Relaxed structures: amorphous W59Ir31Pt10

A learned potential made each cell by melting and quenching, and DFT then relaxed it at 0 K.

A cell of the glass, with its volume free (Ir30Pt10W58), relaxed in r2SCAN:
98
Lattice="11.5706 0 0 0 11.5706 0 0 0 11.5706" pbc="T T T"
Ir 4.448 0.922 0.09
W 7.816 9.397 0.053
W 5.097 7.792 0.188
W 1.734 0.591 0.429
W 10.078 8.164 0.352
W 2.908 3.397 0.666
W 1.013 9.351 0.787
Ir 5.64 5.237 0.892
W 10.864 11.242 0.898
W 9.324 2.353 0.989
Ir 3.5 10.022 1.096
Ir 8.128 0.07 1.333
W 0.528 6.802 1.434
W 3.059 5.993 1.648
W 5.932 10.303 1.817
W 6.586 2.216 1.921
W 7.116 7.35 2.141
W 10.844 4.301 2.321
W 3.518 1.35 2.391
W 0.475 1.874 2.526
Ir 7.956 4.606 2.451
W 8.61 9.402 2.706
Pt 9.722 6.7 2.756
W 4.577 8.057 2.828
W 4.829 3.942 2.933
W 1.427 11.035 2.931
Pt 11.116 9.064 2.975
Ir 9.96 0.142 3.213
Pt 2.195 3.737 3.326
Ir 2.073 8.2 3.339
W 7.177 0.283 3.709
W 9.261 2.477 3.681
Ir 3.83 10.673 3.83
W 0.779 5.907 3.896
Ir 3.553 6.114 4.297
W 6.311 9.172 4.31
W 6.3 5.882 4.379
W 4.855 1.493 4.563
Ir 7.008 3.177 4.575
W 1.978 1.458 4.835
Ir 8.266 7.683 4.796
Ir 11.37 3.42 4.86
W 9.076 5.118 5.091
W 10.831 7.512 5.225
Pt 9.978 10.039 5.257
W 11.161 0.808 5.447
W 1.454 9.868 5.377
W 4.528 3.927 5.622
Pt 3.992 8.462 5.584
W 1.987 4.433 5.925
Ir 8.461 0.825 5.973
Ir 6.112 11.133 5.989
Ir 1.693 7.173 6.132
Ir 3.549 11.293 6.378
Ir 6.312 7.534 6.703
W 6.218 2.053 6.81
W 6.948 4.909 6.85
W 11.254 5.345 6.834
W 9.249 3.117 6.891
W 8.049 9.525 6.866
W 3.129 2.1 7.098
W 4.045 6.025 7.204
Ir 9.027 7.053 7.314
W 0.407 2.483 7.43
Ir 11.37 8.902 7.385
W 1.152 11.516 7.483
Pt 2.504 9.222 7.884
W 5.169 9.791 7.892
W 10.075 11.456 7.864
Ir 4.604 3.691 8.373
Ir 2.039 4.462 8.459
W 7.379 11.526 8.47
W 1.505 6.98 8.787
Ir 4.713 0.805 8.913
Ir 7.161 2.96 8.94
W 8.759 5.082 8.904
Ir 9.298 9.173 9.124
Ir 11.067 4.231 9.247
W 4.358 7.727 9.189
Pt 6.183 5.668 9.323
W 6.977 8.209 9.322
W 9.535 2.264 9.627
Ir 10.696 6.982 9.569
Pt 0.28 0.811 9.778
W 2.613 2.278 9.863
W 0.389 9.629 9.908
W 2.893 10.663 10.124
W 3.721 5.405 10.366
Ir 5.512 10.281 10.475
Pt 9.359 11.349 10.478
W 5.259 3.222 10.822
W 6.941 1.059 10.857
W 1.215 5.209 11.016
Ir 2.505 7.756 11.145
Ir 7.766 6.657 11.28
Ir 7.779 3.927 11.351
Pt 0.158 2.845 11.567
W 10.027 5.341 11.557

A cell of the glass, with its volume free (Ir32Pt10W60), relaxed in r2SCAN:
102
Lattice="11.7104 0 0 0 11.7104 0 0 0 11.7104" pbc="T T T"
Pt 5.802 7.998 0.128
W 3.21 9.669 0.088
Ir 11.566 3.448 0.184
W 7.039 4.033 0.364
W 1.91 1.693 0.473
Ir 0.497 6.031 0.476
W 2.888 7.1 0.491
Ir 8.152 9.24 0.57
Ir 10.118 7.485 0.889
W 9.662 4.811 1.11
W 6.289 1.463 1.164
W 5.739 10.492 1.238
Ir 0.961 10.736 1.248
W 4.092 2.859 1.528
W 11.136 1.147 1.637
W 4.717 5.557 1.601
W 8.555 11.628 1.702
W 7.319 6.604 2.018
Ir 0.912 8.138 1.996
W 3.269 0.035 2.064
W 1.777 4.408 2.078
W 10.277 9.829 2.141
Pt 8.545 2.655 2.272
W 4.529 8.293 2.411
Ir 11.119 3.381 3.019
W 6.322 3.994 2.985
W 11.405 6.172 3.068
Ir 2.118 2.09 3.337
W 6.896 9.025 3.336
W 2.76 6.609 3.414
Ir 7.051 0.258 3.63
W 8.761 4.995 3.641
Pt 9.264 7.623 3.616
Pt 2.428 9.466 3.679
W 0.668 11.506 3.72
W 4.831 1.757 3.825
Ir 4.828 10.667 3.805
Ir 3.759 4.188 3.888
W 9.772 0.898 4.055
W 5.649 6.263 4.385
Pt 11.468 9.092 4.375
W 1.101 4.448 4.742
W 8.958 10.132 4.653
Pt 7.551 2.57 4.875
W 2.961 0.06 5.247
W 4.428 8.383 5.216
Ir 0.378 1.734 5.307
Ir 1.213 7.24 5.356
W 10.005 3.383 5.471
Pt 10.429 6.081 5.616
W 7.598 7.697 5.685
Ir 6.535 10.167 5.76
W 3.338 5.604 6.044
Ir 10.906 11.187 6.047
W 5.625 0.91 6.073
W 3.085 2.602 6.073
W 5.493 3.891 6.136
Ir 7.818 5.038 6.204
W 1.522 9.837 6.328
Ir 8.424 0.453 6.452
W 10.203 8.561 6.727
Ir 1.021 3.35 7.226
Ir 5.503 6.537 7.293
W 10.561 1.785 7.542
W 0.717 5.855 7.45
W 2.848 7.698 7.526
W 1.287 0.545 7.594
W 5.101 9.326 7.628
W 7.91 2.686 7.717
Ir 10.164 4.519 7.824
W 8.299 9.788 7.757
Ir 3.845 0.065 7.939
W 8.713 6.731 8.02
Ir 6.481 0.039 8.347
W 5.081 2.425 8.259
W 3.264 4.647 8.536
Pt 0.309 8.222 8.542
W 11.176 10.643 8.671
W 6.582 4.742 8.854
W 2.452 9.859 8.968
Pt 9.019 0.371 9.114
Pt 6.818 8.025 9.26
Ir 2.523 2.138 9.421
Ir 0.598 4.154 9.55
Ir 1.747 6.488 9.841
W 4.094 7.761 9.806
W 9.52 8.738 9.906
Ir 11.335 1.599 9.999
Ir 7.05 2.071 10.132
Ir 8.896 4.208 10.073
W 10.647 6.23 10.075
Ir 5.145 10.186 10.096
Ir 1.336 11.436 10.494
W 4.761 3.113 10.744
Ir 5.126 5.654 10.689
W 7.322 11.273 10.941
W 4.074 0.579 11.096
W 8.019 6.474 11.146
W 0.554 8.728 11.17
Ir 2.578 4.403 11.328
W 10.444 10.879 11.311
W 9.25 1.892 11.512

A cell of the glass, with its volume free (Ir30Pt10W58), relaxed in r2SCAN:
98
Lattice="11.5886 0 0 0 11.5886 0 0 0 11.5886" pbc="T T T"
Ir 7.309 3.783 0.45
W 5.075 8.347 0.541
W 9.791 2.112 0.865
W 4.404 5.587 0.887
W 2.889 3.213 1.029
W 3.145 10.849 0.973
W 0.644 10.031 1.076
W 0.204 4.051 1.176
W 9.254 5.182 1.407
W 5.726 11.245 1.401
W 1.077 1.326 1.609
Ir 6.937 6.529 1.62
W 11.408 7.242 1.64
Ir 9.673 9.251 1.605
Ir 2.664 8.103 1.665
W 5.63 2.571 1.797
W 8.193 0.008 2.06
W 1.98 5.682 2.394
W 7.114 8.916 2.457
W 10.721 11.549 2.672
W 3.621 1.178 2.8
Pt 8.341 2.746 2.942
W 4.471 9.601 3.067
Ir 4.163 4.201 3.172
W 4.537 6.833 3.231
Ir 9.152 7.142 3.153
W 6.668 4.712 3.416
W 10.724 4.728 3.426
Ir 1.941 10.651 3.442
Ir 6.325 0.923 3.71
W 1.695 3.326 3.74
W 11.457 9.189 3.803
Ir 11.023 2.145 3.946
Ir 9 9.872 4.196
Ir 0.289 6.796 4.258
Pt 2.514 8.215 4.402
W 6.826 7.204 4.554
W 8.743 0.946 4.873
W 1.709 1.032 5.025
Ir 6.367 9.831 4.978
Ir 4.207 11.336 4.985
W 4.31 2.507 5.104
W 2.528 5.506 5.109
Ir 9.381 3.632 5.351
Ir 6.832 2.992 5.502
Ir 5.034 5.263 5.512
W 9.567 6.565 5.585
Ir 10.973 11.214 5.591
W 4.648 7.904 6
Pt 0.078 4.996 6.204
W 6.321 0.657 6.424
Pt 7.5 5.321 6.426
W 2.455 10.027 6.421
Ir 10.353 8.722 6.523
W 11.149 2.189 6.582
W 8.401 10.52 6.684
Ir 2.055 3.169 6.822
Pt 1.48 7.378 6.807
Ir 7.311 8.153 6.935
W 3.668 1.057 7.181
Ir 8.513 1.751 7.482
Ir 1.175 0.449 7.598
Ir 4.974 3.447 7.551
W 5.359 10.173 7.606
W 9.538 4.212 7.848
W 3.053 5.354 7.935
W 5.517 6.29 8.006
W 10.821 6.739 8.331
W 3.532 8.545 8.321
W 0.691 9.557 8.426
Pt 10.325 11.393 8.359
W 0.421 4.268 8.73
Pt 8.225 6.328 8.78
W 5.581 1.271 9.026
W 9.121 8.94 9.027
W 7.715 11.257 9.154
Pt 7.244 3.431 9.304
W 3.085 11.221 9.256
W 2.719 2.483 9.374
W 1.488 6.996 9.464
Ir 6.481 8.375 9.556
W 9.677 1.911 9.829
W 4.755 4.052 10.159
Ir 4.064 6.766 10.178
W 5.262 10.507 10.448
W 9.496 4.492 10.466
W 0.719 11.568 10.463
Ir 0.47 2.55 10.691
W 6.585 5.9 10.739
Ir 11.235 8.65 10.724
Ir 2.224 4.822 10.764
Pt 2.518 9.039 10.756
Ir 11.389 5.991 11.044
W 8.925 7.327 11.203
Ir 9.833 11.165 11.247
W 7.237 1.199 11.25
Pt 4.36 1.421 11.327
W 7.638 9.763 11.516

A cell of the glass, with its volume free (Ir32Pt10W60), relaxed in r2SCAN:
102
Lattice="11.7152 0 0 0 11.7152 0 0 0 11.7152" pbc="T T T"
Ir 8.741 4.011 0.038
Ir 6.251 10.954 0.143
W 2.203 5.066 0.232
Ir 4.6 3.341 0.298
W 7.108 1.874 0.465
W 8 8.742 0.727
Ir 10.78 9.214 0.784
W 1.599 10.051 0.924
Ir 9.658 1.636 1.123
Ir 5.355 7.66 1.193
Ir 4.738 0.93 1.506
Ir 11.093 4.145 1.46
W 6.636 4.41 1.53
W 2.566 2.548 1.671
W 11.71 6.806 1.659
W 9.18 6.053 1.79
W 2.565 7.49 1.839
W 4.284 10.042 1.827
Ir 8.15 11.35 2.14
Ir 4.275 5.453 2.258
W 10.836 11.293 2.295
Ir 0.191 1.924 2.551
W 2.235 0.16 2.661
Ir 8.872 3.703 2.922
Pt 1.725 4.79 2.92
Ir 6.568 9.469 2.905
W 6.983 6.777 2.966
W 9.485 8.398 3.023
W 7.05 1.861 3.09
Ir 4.704 3.009 3.094
Ir 0.414 9.122 3.129
W 4.391 7.545 3.81
Ir 10.949 5.431 3.909
W 4.895 0.172 3.976
W 9.545 1.028 3.958
W 2.849 9.613 3.988
W 6.358 4.544 4.342
W 2.357 2.415 4.357
W 1.366 6.962 4.427
W 0.474 0.093 4.708
W 11.316 3.026 4.788
W 8.588 5.827 4.838
Ir 7.348 11.302 4.81
W 3.724 4.896 4.934
Ir 10.045 10.144 4.918
W 7.724 8.561 5.115
Pt 5.261 9.541 5.335
W 8.554 2.966 5.399
Ir 10.52 7.598 5.372
W 5.586 2.208 5.57
W 2.929 0.146 5.737
W 0.882 9.238 5.827
Pt 5.883 6.591 6.006
W 1.369 4.812 6.108
W 3.109 7.297 6.276
Ir 10.241 0.765 6.391
Ir 0.985 1.968 6.721
Pt 10.365 5.071 6.662
Ir 3.377 3.051 6.76
Ir 7.65 1.268 7.104
W 8.294 10.421 7.102
W 5.41 11.624 7.068
Pt 7.353 4.485 7.205
W 8.492 7.153 7.252
Ir 3.264 9.823 7.3
Ir 10.497 9.232 7.502
W 0.699 11.148 7.548
W 9.909 2.811 7.811
W 6.137 9.082 7.771
W 4.391 5.157 7.935
Pt 5.498 2.593 8.218
Ir 1.31 8.275 8.269
W 3.23 0.907 8.4
Pt 0.512 3.971 8.583
W 10.919 6.797 8.615
Ir 6.459 6.602 8.833
Pt 10.103 0.073 8.987
W 2.19 5.909 9.007
W 4.002 7.889 8.957
W 0.883 1.371 9.304
W 8.985 5.046 9.298
Pt 7.295 11.335 9.385
W 7.917 2.295 9.499
Ir 8.421 8.72 9.454
W 3.147 3.391 9.734
Pt 4.59 10.631 9.662
W 1.944 10.376 9.777
W 11.115 9.438 9.967
W 6.266 4.247 10.206
W 5.224 1.312 10.444
W 10.35 2.417 10.465
W 6.087 8.648 10.618
W 11.402 5.094 10.827
W 4.428 6.076 11.049
Ir 9.984 7.212 11.048
W 1.181 7.459 10.957
W 7.443 6.401 11.265
W 2.706 0.592 11.445
Ir 3.459 8.757 11.354
W 8.925 11.043 11.412
Ir 11.536 11.69 11.366
Ir 0.976 2.711 11.452

A cell of the glass, with its volume free (Ir32Pt10W60), relaxed in r2SCAN:
102
Lattice="11.7213 0 0 0 11.7213 0 0 0 11.7213" pbc="T T T"
W 11.019 2.888 0.177
W 6.003 5.06 0.226
Ir 5.677 7.66 0.193
Ir 3.56 5.981 0.373
Ir 7.945 8.907 0.398
Ir 9.752 0.535 0.541
W 1.02 7.042 0.825
Ir 3.638 2.753 1.148
W 8.876 4.469 1.123
W 1.726 9.56 1.104
W 10.53 9.9 1.111
W 2.945 0.17 1.158
Ir 10.008 7.312 1.22
W 5.681 1.066 1.308
Ir 11.381 4.926 1.813
Ir 8.246 2.082 1.898
W 1.19 2.295 1.867
W 7.543 10.958 1.865
W 3.997 8.849 1.964
W 7.447 6.421 2.145
W 6.17 3.624 2.262
W 2.307 4.969 2.397
W 4.82 6.109 2.729
W 0.338 11.508 2.725
Ir 6.35 8.639 2.805
W 10.541 2.404 3.011
Ir 11.699 8.516 3.036
Ir 4.839 11.088 2.984
W 9.038 9.052 3.278
Ir 2.496 7.508 3.411
W 9.68 6.233 3.585
W 9.472 11.655 3.646
Ir 4.065 3.433 3.73
Ir 8.317 4.016 3.819
W 2.729 1.09 3.856
W 6.702 1.513 3.891
W 2.337 10.14 3.92
Pt 0.475 6.027 4.233
Ir 1.298 3.495 4.295
Pt 6.917 10.689 4.476
W 6.107 4.984 4.827
Ir 4.828 7.616 5.007
W 7.453 7.722 4.968
Ir 11.474 10.316 5.034
Pt 0.081 1.292 5.144
W 3.157 5.484 5.118
W 10.691 4.036 5.16
Pt 9.077 1.916 5.384
W 4.445 11.66 5.477
W 10.456 7.862 5.559
W 1.332 8.06 5.77
Ir 5.415 2.295 5.902
Ir 8.969 10.085 5.902
Ir 8.584 5.671 6.006
W 2.876 2.759 6.176
Ir 3.583 9.47 6.411
W 1.712 11.218 6.408
W 7.207 0.481 6.678
W 0.995 5.192 6.783
W 6.298 9.506 6.833
W 7.404 3.564 6.912
W 10.261 0.388 7.215
Ir 4.892 4.566 7.206
W 6.147 6.855 7.298
Ir 3.323 6.819 7.386
Ir 9.977 3.437 7.545
Pt 8.654 7.957 7.564
W 0.827 2.193 7.691
W 10.961 9.588 7.672
Pt 11.389 7.029 8.216
Pt 3.247 1.089 8.274
W 1.833 8.906 8.342
Ir 8.205 10.47 8.44
W 2.698 4.268 8.543
W 5.564 2.363 8.634
W 9.025 5.631 8.59
Ir 4.439 8.988 8.787
W 8.096 1.584 8.931
Pt 0.807 11.435 8.905
Pt 5.678 11.38 8.858
W 0.086 4.184 9.263
Ir 6.686 4.7 9.284
W 10.743 1.684 9.584
W 4.79 6.414 9.576
Ir 1.754 6.485 9.741
W 6.819 8.514 9.672
W 9.534 8.372 10.121
W 10.064 10.981 10.069
Ir 9.106 3.724 10.282
W 2.986 10.811 10.306
W 1.917 1.99 10.462
Ir 4.274 3.803 10.55
W 0.288 8.926 10.53
Ir 4.461 1.194 10.746
W 10.909 6.017 10.876
Ir 8.102 6.296 11.049
W 3.146 8.269 11.019
Pt 7.467 11.62 10.967
W 6.902 2.646 11.229
W 1.567 4.37 11.532
W 0.541 0.068 11.611
W 5.222 10.323 11.695
